Relaxed crystal structures

Cu3CdFe4O12 (Im-3), relaxed in r2SCAN:
{"group": "Im-3", "cell": {"a": 7.235}, "sites": [["Cu", "6b", 0, 0.5, 0.5], ["Cd", "2a", 0, 0, 0], ["Fe", "8c", 0.25, 0.25, 0.25], ["O", "24g", 0, 0.1795, 0.3058]]}

LaCu3Fe4O12 (Im-3), relaxed in PBE+U:
{"group": "Im-3", "cell": {"a": 7.505}, "sites": [["Cu", "6b", 0, 0.5, 0.5], ["La", "2a", 0, 0, 0], ["Fe", "8c", 0.25, 0.25, 0.25], ["O", "24g", 0, 0.1668, 0.3115]]}

Cu3Fe4ThO12 (Im-3), relaxed in r2SCAN:
{"group": "Im-3", "cell": {"a": 7.38}, "sites": [["Cu", "6b", 0, 0.5, 0.5], ["Th", "2a", 0, 0, 0], ["Fe", "8c", 0.25, 0.25, 0.25], ["O", "24g", 0, 0.1738, 0.3012]]}

CuFeO3 (Imm2), relaxed in r2SCAN:
{"group": "Imm2", "cell": {"a": 7.659, "b": 7.71, "c": 7.429}, "sites": [["Cu", "8e", 0.1837, 0.1804, 0], ["Fe", "2a", 0, 0, 0.2603], ["Fe", "2a", 0, 0, 0.7291], ["Fe", "2b", 0, 0.5, 0.2623], ["Fe", "2b", 0, 0.5, 0.7599], ["O", "2a", 0, 0, 0.0014], ["O", "2a", 0, 0, 0.4913], ["O", "2b", 0, 0.5, 0.0221], ["O", "2b", 0, 0.5, 0.5096], ["O", "4c", 0.2405, 0, 0.215], ["O", "4c", 0.2522, 0, 0.7946], ["O", "4d", 0, 0.2378, 0.2063], ["O", "4d", 0, 0.2537, 0.8072]]}

CuFe4Au3O12 (Im-3), relaxed in r2SCAN:
{"group": "Im-3", "cell": {"a": 7.491}, "sites": [["Au", "6b", 0, 0.5, 0.5], ["Cu", "2a", 0, 0, 0], ["Fe", "8c", 0.25, 0.25, 0.25], ["O", "24g", 0, 0.1765, 0.2997]]}

Sr4CuFe3O12 (Im-3m), relaxed in r2SCAN:
{"group": "Im-3m", "cell": {"a": 7.643}, "sites": [["Sr", "8c", 0.25, 0.25, 0.25], ["Cu", "2a", 0, 0, 0], ["Fe", "6b", 0, 0.5, 0.5], ["O", "12d", 0.25, 0, 0.5], ["O", "12e", 0.2602, 0, 0]]}
